Relaxed structures from a DFT study of randomly placed C atoms on N sites in TiN (Fm-3m); 5.8 per 100 lattice sites, or 12% of the N sites

They can include metastable forms, forms that only their symmetry keeps from distorting, and reference structures, such as a clean host or a free molecule. Many lattices were held, and may come from another functional. Learned potentials proposed many of the starting structures, and made any amorphous part.

A periodic cell (12 C, 92 N and 104 Ti atoms), relaxed in PBEsol with the lattice free:
208
Lattice="6.3311 -8.4424 6.3266 -10.5503 -6.3267 0.0054 4.2287 -6.332 -10.5525" pbc="T T T"
Ti 0.003 -12.671 -8.453
N -4.222 -14.765 -8.442
Ti -4.205 -12.66 -8.44
N -2.105 -12.654 -8.441
N 0.009 -10.554 -8.44
N -4.205 -10.548 -8.439
Ti -2.098 -10.545 -8.438
Ti 2.115 -10.55 -8.431
N -2.107 -8.442 -8.439
Ti 0.008 -8.424 -8.439
N 2.121 -8.443 -8.435
Ti 4.228 -8.438 -8.44
Ti 2.1 -6.333 -8.444
N 4.232 -6.336 -8.443
Ti 0.004 -6.326 -6.352
Ti -2.102 -16.872 -6.331
N 0.014 -16.873 -6.336
Ti -4.204 -14.768 -6.328
C -2.105 -14.761 -6.329
Ti -0.007 -14.764 -6.33
N 2.12 -14.771 -6.326
N -4.214 -12.656 -6.329
Ti -2.102 -12.662 -6.326
N 0.008 -12.656 -6.324
Ti 2.109 -12.661 -6.317
N 4.219 -12.661 -6.316
Ti 6.353 -12.661 -6.327
C -6.325 -10.552 -6.321
Ti 0.018 -10.553 -6.337
N 2.117 -10.552 -6.331
Ti 4.219 -10.555 -6.328
N 6.327 -10.552 -6.331
Ti -4.227 -10.546 -6.329
N -2.094 -10.54 -6.331
N -4.211 -8.436 -6.33
Ti -2.105 -8.437 -6.333
N 0.003 -8.441 -6.332
Ti 2.109 -8.444 -6.321
N 4.217 -8.448 -6.333
N 2.114 -6.334 -6.335
Ti 4.224 -6.319 -6.334
Ti 2.13 -4.22 -6.321
Ti 0.008 -21.079 -4.216
C 0.009 -18.986 -4.223
Ti 2.106 -18.99 -4.226
N -2.108 -16.872 -4.21
Ti 0.012 -16.893 -4.218
N 2.12 -16.877 -4.222
Ti 4.224 -16.882 -4.215
N 6.336 -16.878 -4.225
N -4.218 -14.768 -4.214
Ti -2.104 -14.764 -4.234
N 0.007 -14.762 -4.215
Ti 2.119 -14.769 -4.22
N 4.222 -14.77 -4.222
Ti 6.33 -14.763 -4.207
N 8.446 -14.773 -4.223
Ti -4.211 -12.661 -4.216
N -2.102 -12.653 -4.215
Ti 0.006 -12.651 -4.216
N 2.11 -12.662 -4.216
Ti 4.213 -12.658 -4.211
N 6.325 -12.653 -4.221
Ti 8.457 -12.66 -4.235
N -4.208 -10.55 -4.215
Ti 2.118 -10.554 -4.229
N 4.223 -10.552 -4.224
Ti -6.319 -10.546 -4.221
Ti -2.104 -10.548 -4.224
N 0.005 -10.546 -4.228
Ti 6.327 -10.548 -4.22
N -6.326 -8.439 -4.215
Ti -4.214 -8.438 -4.221
N -2.104 -8.443 -4.225
Ti 0.005 -8.443 -4.232
N 2.114 -8.444 -4.222
Ti 4.225 -8.448 -4.226
N -4.221 -6.332 -4.232
Ti -2.105 -6.334 -4.205
N 0.004 -6.33 -4.229
Ti 2.113 -6.332 -4.209
N 4.23 -6.336 -4.225
Ti 0 -4.22 -4.224
N 2.111 -4.219 -4.217
Ti 0.006 -18.992 -2.109
Ti -2.108 -16.871 -2.104
N 0.003 -16.874 -2.109
Ti 2.116 -16.877 -2.112
Ti -4.208 -14.759 -2.102
N -2.105 -14.774 -2.103
Ti -0.006 -14.768 -2.106
N 2.105 -14.776 -2.114
Ti 4.237 -14.774 -2.115
C 6.336 -14.77 -2.116
N -4.204 -12.659 -2.112
Ti -2.096 -12.672 -2.109
N 0.007 -12.666 -2.11
Ti 2.114 -12.673 -2.111
N 4.22 -12.659 -2.11
Ti 6.333 -12.674 -2.11
N 8.441 -12.657 -2.105
Ti -4.217 -10.559 -2.102
N -2.107 -10.56 -2.114
Ti 0.003 -10.559 -2.098
N 2.119 -10.56 -2.116
Ti 4.231 -10.55 -2.122
N -6.319 -10.547 -2.099
N 6.338 -10.544 -2.114
N -4.218 -8.452 -2.113
N 0.004 -8.451 -2.128
N -8.43 -8.428 -2.105
Ti -6.322 -8.439 -2.114
Ti -2.108 -8.433 -2.116
Ti 2.117 -8.429 -2.116
N 4.233 -8.446 -2.115
N -6.34 -6.328 -2.112
Ti -4.221 -6.334 -2.1
C -2.112 -6.338 -2.115
Ti 0.007 -6.328 -2.099
C 2.124 -6.333 -2.114
Ti 4.222 -6.335 -2.119
Ti -2.114 -4.224 -2.112
N 0.008 -4.213 -2.112
Ti 2.123 -4.234 -2.11
Ti -0.009 -2.109 -2.106
N -2.105 -16.88 0.005
Ti 0.009 -16.901 0.002
N -4.21 -14.774 0
Ti -2.104 -14.77 0.011
N 0.005 -14.775 0
Ti 2.112 -14.773 -0.013
N 4.22 -14.77 -0.006
Ti -4.213 -12.668 -0.008
N -2.104 -12.667 0.002
Ti 0.009 -12.653 0.002
N 2.116 -12.668 -0.002
Ti 4.217 -12.659 -0.007
N 6.329 -12.659 0.002
N -4.224 -10.56 0.001
Ti -2.096 -10.558 0
C 0.006 -10.56 -0.004
Ti 2.108 -10.559 -0.002
N 4.233 -10.553 -0.013
Ti 6.337 -10.553 -0.009
Ti -6.331 -10.549 0.006
N -2.117 -8.453 0.001
Ti -8.44 -8.434 -0.001
N -6.335 -8.443 -0.004
Ti -4.227 -8.43 0
Ti 0.005 -8.444 0.004
N 2.13 -8.447 -0.006
Ti 4.234 -8.447 -0.006
N -8.446 -6.327 0.004
Ti -6.327 -6.326 -0.002
C -4.228 -6.332 0.005
Ti -2.11 -6.333 -0.005
C 0.01 -6.324 0.005
Ti 2.118 -6.328 -0.009
N 4.24 -6.334 -0.008
N -6.326 -4.212 0.004
Ti -4.215 -4.234 0.006
N -2.106 -4.212 0.012
Ti 0.003 -4.232 0.006
N 2.113 -4.212 0.004
Ti -2.107 -2.106 -0.016
N 0.003 -2.108 0.005
Ti -2.108 -16.878 2.116
Ti -4.202 -14.769 2.101
N -2.101 -14.772 2.115
Ti 0 -14.78 2.109
N -4.212 -12.658 2.098
Ti -2.104 -12.664 2.112
N 0.007 -12.674 2.116
Ti 2.115 -12.667 2.104
N 4.224 -12.663 2.099
N -2.116 -10.554 2.115
N 2.12 -10.556 2.107
N 6.34 -10.554 2.104
N -6.329 -10.549 2.106
Ti -4.22 -10.547 2.102
Ti -0.001 -10.548 2.102
Ti 4.234 -10.55 2.12
Ti -6.345 -8.436 2.127
N -4.225 -8.445 2.11
Ti -2.09 -8.442 2.119
C 0.004 -8.441 2.115
Ti 2.097 -8.443 2.1
N 4.233 -8.442 2.097
N -2.115 -6.33 2.13
Ti 0.004 -6.334 2.104
N 2.118 -6.327 2.118
Ti 4.225 -6.333 2.119
N -0.002 -4.21 2.116
Ti 2.112 -4.213 2.111
N -4.212 -14.77 4.216
Ti -2.109 -14.762 4.22
Ti -4.227 -12.657 4.222
N -2.095 -12.655 4.217
Ti 0.013 -12.659 4.223
N 2.107 -12.658 4.215
N -0.005 -10.554 4.234
C 4.223 -10.551 4.217
Ti -2.113 -10.55 4.223
Ti 2.125 -10.547 4.218
Ti 0.005 -8.44 4.209
N 2.11 -8.438 4.214
Ti 4.222 -8.44 4.213
C 4.217 -6.328 4.215

A periodic cell (12 C, 92 N and 104 Ti atoms), relaxed in PBEsol with the lattice free:
208
Lattice="-10.5527 -0.0002 -6.3239 -4.2316 8.4283 8.4494 4.2321 8.4288 -8.4497" pbc="T T T"
Ti -6.322 8.421 -14.766
N -6.322 8.431 -12.656
Ti -4.216 8.425 -12.666
Ti -4.205 6.329 -10.551
N -8.425 8.444 -10.552
N -4.206 8.43 -10.551
Ti -2.099 8.427 -10.56
N 0.011 8.434 -10.559
Ti -4.213 10.534 -10.558
C -8.427 4.218 -10.54
N -6.311 6.338 -10.548
Ti -6.315 8.438 -10.549
N -6.319 10.537 -10.543
Ti -8.422 10.551 -10.549
N -2.096 8.426 -8.452
Ti 0.01 8.43 -8.454
Ti -8.452 4.213 -8.44
N -6.321 4.226 -8.426
N -8.425 6.327 -8.426
Ti -6.311 6.331 -8.439
N -4.208 6.329 -8.444
Ti -2.104 6.32 -8.442
Ti -8.449 8.436 -8.435
N -6.316 8.431 -8.44
Ti -4.203 8.434 -8.438
N 2.119 8.431 -8.449
N -8.425 10.542 -8.442
Ti -6.316 10.534 -8.436
N -4.211 10.535 -8.447
Ti -2.104 10.537 -8.444
Ti -8.427 12.647 -8.434
N -6.318 12.64 -8.435
N -10.554 2.101 -6.307
Ti -8.447 2.105 -6.313
N -6.34 2.107 -6.316
N -8.444 4.214 -6.312
Ti -6.338 4.215 -6.321
N -4.226 4.219 -6.327
Ti -2.096 4.202 -6.337
N -10.554 6.321 -6.303
Ti -8.44 6.323 -6.319
N -6.335 6.322 -6.328
Ti -4.226 6.322 -6.334
N -2.113 6.316 -6.335
Ti 0.006 6.317 -6.323
N 2.126 6.33 -6.338
N -8.442 8.431 -6.323
Ti -6.332 8.429 -6.332
N -4.219 8.424 -6.331
Ti -2.101 8.439 -6.339
N 0.014 8.44 -6.347
Ti 2.122 8.439 -6.342
N -10.548 10.542 -6.323
Ti -8.447 10.535 -6.34
N -6.335 10.535 -6.33
Ti -4.203 10.529 -6.333
C -2.104 10.535 -6.344
Ti -0.005 10.549 -6.342
N 2.126 10.539 -6.332
Ti -10.547 12.648 -6.329
N -8.442 12.642 -6.327
Ti -6.337 12.641 -6.329
N -4.226 12.641 -6.345
Ti -2.106 12.638 -6.331
N -6.332 14.749 -6.334
Ti -8.444 14.75 -6.323
Ti -10.55 2.104 -4.198
N -8.444 2.106 -4.211
Ti -6.337 2.11 -4.212
N -4.236 2.116 -4.213
N -10.551 4.212 -4.199
Ti -8.443 4.216 -4.202
N -6.344 4.214 -4.22
Ti -4.245 4.226 -4.214
N -2.141 4.213 -4.219
Ti -0.004 4.213 -4.218
Ti -10.562 6.321 -4.192
N -8.453 6.322 -4.215
Ti -6.341 6.323 -4.217
N -4.23 6.319 -4.22
Ti -2.099 6.311 -4.223
C -0.001 6.334 -4.222
Ti 2.111 6.318 -4.222
N -10.555 8.425 -4.204
Ti -8.442 8.429 -4.217
N -6.336 8.427 -4.219
Ti -4.231 8.41 -4.221
N -2.118 8.413 -4.229
Ti 0.006 8.429 -4.217
Ti -10.549 10.533 -4.193
N -8.443 10.537 -4.227
Ti -6.34 10.531 -4.224
N -4.233 10.52 -4.226
Ti -2.107 10.536 -4.226
N 0.023 10.544 -4.234
N -10.547 12.648 -4.217
Ti -8.441 12.645 -4.223
N -6.338 12.636 -4.221
Ti -4.212 12.648 -4.23
C -2.104 12.646 -4.229
Ti -0.005 12.65 -4.223
N -8.446 14.749 -4.213
Ti -6.322 14.746 -4.219
Ti -10.552 14.756 -4.211
C -4.221 14.751 -4.226
N -6.336 2.107 -2.112
Ti -4.229 2.111 -2.107
N -2.124 2.105 -2.105
Ti -0.009 2.1 -2.113
N -12.66 4.213 -2.096
Ti -10.551 4.204 -2.092
N -8.446 4.212 -2.098
Ti -6.342 4.214 -2.119
N -4.234 4.212 -2.109
Ti -2.102 4.202 -2.102
C -0.004 4.207 -2.09
Ti -12.656 6.304 -2.099
N -10.55 6.313 -2.093
Ti -8.445 6.315 -2.11
N -6.341 6.322 -2.109
Ti -4.233 6.317 -2.107
N -2.128 6.31 -2.105
Ti -0.002 6.322 -2.111
N -12.665 8.41 -2.091
Ti -10.555 8.438 -2.089
N -8.446 8.422 -2.107
Ti -6.342 8.431 -2.106
N -4.233 8.423 -2.113
Ti -2.102 8.431 -2.11
C 0.005 8.436 -2.111
Ti -12.67 10.537 -2.087
C -10.554 10.534 -2.098
Ti -8.447 10.539 -2.097
N -6.325 10.536 -2.116
Ti -4.2 10.528 -2.119
C -2.109 10.535 -2.109
Ti -0.003 10.542 -2.12
Ti -10.558 12.641 -2.098
Ti -6.328 12.641 -2.112
N -4.225 12.639 -2.112
Ti -2.11 12.639 -2.126
N -8.432 12.654 -2.11
N 0.013 12.653 -2.114
N -6.328 14.747 -2.106
Ti 0.007 14.75 -2.111
Ti -4.217 14.753 -2.13
N -2.103 14.761 -2.105
N -4.22 2.11 0
Ti -2.106 2.107 0.008
Ti -8.446 4.208 0.002
N -6.338 4.219 -0.009
Ti -4.229 4.22 -0.004
N -2.117 4.212 0.009
Ti 0.001 4.212 0.001
N -12.669 6.32 0.014
Ti -10.557 6.314 0.005
N -8.446 6.313 0.001
Ti -6.336 6.324 -0.003
N -4.224 6.32 0.003
Ti -2.113 6.315 0.01
Ti -12.675 8.419 0.015
N -10.563 8.42 0.022
Ti -8.445 8.438 0.005
N -6.332 8.426 0.004
Ti -4.222 8.421 -0.001
N -2.113 8.424 0.012
Ti -0.001 8.432 -0.013
N -12.676 10.525 0.035
Ti -10.548 10.537 0.007
C -8.444 10.538 0.009
Ti -6.348 10.535 0
N -4.216 10.53 -0.008
Ti -2.1 10.536 -0.012
Ti -8.438 12.636 0.008
N -6.328 12.645 -0.002
Ti -4.215 12.642 0.01
N -2.103 12.647 0.002
N -0.001 14.749 0.001
N -4.22 14.754 -0.003
Ti -2.109 14.755 0.002
N -4.217 4.219 2.11
Ti -2.105 4.214 2.118
Ti -8.449 6.323 2.129
N -6.332 6.335 2.104
Ti -4.218 6.314 2.111
N -2.112 6.319 2.118
N -12.673 8.427 2.125
Ti -10.561 8.427 2.126
N -8.45 8.43 2.117
Ti -6.338 8.44 2.113
N -4.227 8.416 2.111
Ti -2.115 8.421 2.125
Ti -8.459 10.539 2.111
N -6.343 10.533 2.117
Ti -4.223 10.534 2.124
N -2.107 10.526 2.111
C -4.228 12.64 2.103
Ti -2.121 12.641 2.13
Ti -6.345 6.318 4.224
N -4.215 6.318 4.226
N -10.569 8.433 4.231
Ti -8.452 8.419 4.231
N -6.342 8.436 4.227
Ti -4.228 8.428 4.226
Ti -6.341 10.542 4.23
C -4.238 10.519 4.231
Ti -6.341 8.438 6.342
N -4.232 8.417 6.345

A periodic cell (12 C, 92 N and 104 Ti atoms), relaxed in PBEsol with the lattice free:
208
Lattice="0.0005 -8.439 8.44 -4.2299 8.4474 8.4483 -12.6432 -2.0999 -2.1009" pbc="T T T"
N -12.648 -2.103 0.01
Ti -10.543 -2.113 0.01
N -8.441 -2.102 0.007
N -10.55 -0.01 0.007
C -6.323 0.01 0.008
N -2.098 -0.003 0.007
N -12.645 -4.209 2.119
Ti -10.544 -4.217 2.115
N -8.439 -4.211 2.121
Ti -12.645 -2.096 2.114
N -10.538 -2.11 2.111
Ti -8.429 -2.104 2.111
N -6.326 -2.103 2.118
Ti -4.22 -2.102 2.117
N -2.12 -2.106 2.111
N -12.652 0.007 2.122
Ti -10.547 0.015 2.123
N -8.433 0.001 2.125
Ti -6.32 0.008 2.1
N -4.214 0.006 2.125
Ti -2.11 0.004 2.119
Ti -12.643 2.114 2.112
C -10.545 2.116 2.121
Ti -4.214 2.114 2.117
N -2.117 2.111 2.116
Ti -12.638 -8.432 4.24
N -12.642 -6.314 4.23
Ti -10.534 -6.317 4.216
N -8.431 -6.324 4.226
Ti -6.328 -6.325 4.227
Ti -12.634 -4.204 4.227
N -10.533 -4.215 4.22
Ti -8.431 -4.214 4.229
N -6.326 -4.218 4.231
Ti -4.222 -4.207 4.23
N -2.115 -4.218 4.228
N -12.645 -2.097 4.225
Ti -10.549 -2.111 4.216
N -8.438 -2.101 4.222
Ti -6.326 -2.103 4.245
N -4.213 -2.103 4.223
Ti -2.104 -2.108 4.224
N -14.746 0.015 4.234
Ti -12.638 0.01 4.231
N -10.536 0.007 4.235
Ti -8.433 0.013 4.238
N -6.328 0.009 4.226
Ti -4.224 0 4.231
N -2.114 0.002 4.223
Ti -14.757 2.124 4.223
N -12.655 2.121 4.226
Ti -10.546 2.125 4.215
N -8.436 2.119 4.239
Ti -6.328 2.119 4.246
N -4.217 2.115 4.224
Ti -2.11 2.112 4.231
N -14.759 4.233 4.233
Ti -12.649 4.232 4.231
N -10.545 4.235 4.236
Ti -8.441 4.224 4.235
N -2.125 4.222 4.221
Ti -12.631 -10.525 6.341
C -12.644 -8.43 6.339
Ti -10.558 -8.437 6.331
N -8.435 -8.436 6.328
Ti -6.308 -8.436 6.343
Ti -12.65 -6.336 6.345
N -10.54 -6.322 6.321
N -6.325 -6.319 6.328
Ti -4.218 -6.336 6.334
N -2.105 -6.319 6.331
N -12.652 -4.208 6.333
Ti -10.55 -4.205 6.344
N -8.434 -4.211 6.333
Ti -6.317 -4.2 6.346
N -4.209 -4.21 6.338
Ti -2.108 -4.21 6.335
N -10.544 -2.096 6.332
Ti -8.417 -2.096 6.34
C -6.325 -2.103 6.34
Ti -4.23 -2.097 6.331
N -2.102 -2.106 6.333
Ti -14.754 0.012 6.337
N -12.653 0.015 6.335
Ti -10.551 0.011 6.34
N -8.443 0.009 6.342
Ti -6.324 0.009 6.344
N -4.205 0.012 6.341
Ti -2.098 0.001 6.328
N -14.762 2.121 6.335
N -10.547 2.116 6.342
Ti -8.422 2.113 6.35
C -6.327 2.124 6.343
Ti -4.232 2.122 6.332
Ti -14.772 4.231 6.338
N -12.662 4.235 6.336
N -8.439 4.228 6.341
Ti -6.329 4.226 6.335
N -4.219 4.23 6.331
N -14.759 6.337 6.347
N -6.33 6.345 6.347
Ti -8.429 -6.326 6.351
Ti -12.657 -2.093 6.351
Ti -12.661 2.122 6.356
Ti -10.546 4.224 6.361
Ti -12.661 6.344 6.352
Ti -12.658 -8.431 8.437
Ti -8.423 -8.422 8.44
Ti -4.222 -8.431 8.442
N -12.669 -6.327 8.448
Ti -10.539 -6.32 8.45
C -8.432 -6.319 8.446
Ti -6.336 -6.32 8.436
N -4.21 -6.312 8.449
Ti -2.088 -6.33 8.437
C -10.543 -4.208 8.443
Ti -8.44 -4.215 8.446
Ti -4.212 -4.205 8.446
N -2.112 -4.212 8.444
C -12.656 -2.102 8.449
Ti -6.318 -2.097 8.436
Ti -2.108 -2.099 8.44
N -10.533 0.011 8.446
Ti -8.432 0.021 8.444
N -2.118 0.006 8.441
Ti -6.32 2.127 8.44
N -4.213 2.11 8.445
N -14.776 4.238 8.449
Ti -10.556 6.342 8.444
Ti -6.323 6.336 8.449
N -4.227 6.332 8.441
Ti -12.645 -4.209 8.45
N -6.315 -4.202 8.456
Ti -14.751 -2.104 8.453
Ti -10.551 -2.109 8.455
N -8.426 -2.086 8.454
N -4.21 -2.1 8.452
N -14.769 0.007 8.451
Ti -12.65 0.012 8.453
N -6.327 0.015 8.462
Ti -4.222 0.001 8.452
Ti -14.766 2.129 8.458
C -12.655 2.123 8.45
Ti -10.552 2.127 8.459
N -8.43 2.12 8.458
Ti -12.649 4.227 8.452
C -10.548 4.232 8.454
Ti -8.456 4.225 8.452
N -6.33 4.235 8.45
Ti -4.218 4.217 8.461
N -8.433 6.338 8.457
Ti -10.545 -4.215 10.549
Ti -10.542 0.018 10.548
Ti -12.656 2.126 10.548
Ti -10.556 4.233 10.547
Ti -8.438 -6.322 10.55
N -6.316 -6.316 10.557
Ti -14.767 -4.207 10.567
N -12.661 -4.211 10.566
N -8.429 -4.2 10.567
Ti -6.318 -4.204 10.561
N -4.225 -4.218 10.551
Ti -2.131 -4.218 10.555
N -14.764 -2.096 10.565
Ti -12.656 -2.096 10.55
N -10.54 -2.088 10.567
Ti -8.43 -2.088 10.563
N -6.336 -2.099 10.566
Ti -4.239 -2.111 10.565
N -2.131 -2.113 10.554
Ti -14.767 0.012 10.564
N -12.656 0.014 10.568
N -8.444 0.015 10.553
Ti -6.34 0.004 10.566
N -4.233 -0.001 10.556
N -14.765 2.119 10.566
N -10.547 2.122 10.571
Ti -8.439 2.118 10.562
N -6.339 2.116 10.569
Ti -4.235 2.127 10.554
N -8.45 4.233 10.569
Ti -6.334 4.231 10.564
C -4.236 4.223 10.555
Ti -4.244 6.321 10.556
N -6.337 -4.206 12.667
Ti -4.231 -4.212 12.655
Ti -14.75 -2.097 12.676
N -12.652 -2.097 12.68
Ti -10.555 -2.097 12.67
N -8.441 -2.103 12.671
Ti -6.329 -2.098 12.681
N -4.228 -2.103 12.667
N -14.759 0.016 12.667
Ti -12.656 0.014 12.674
N -10.554 0.013 12.659
Ti -8.446 0.014 12.679
N -6.333 0.014 12.671
Ti -4.225 0.006 12.659
N -8.443 2.13 12.671
Ti -6.333 2.121 12.678
N -4.229 2.111 12.664
Ti -4.233 4.221 12.652
N -10.553 -2.103 14.773
Ti -8.44 -2.082 14.782
Ti -4.226 -2.106 14.771
C -8.438 0.014 14.782
Ti -6.347 0.016 14.779
N -4.218 0.002 14.773
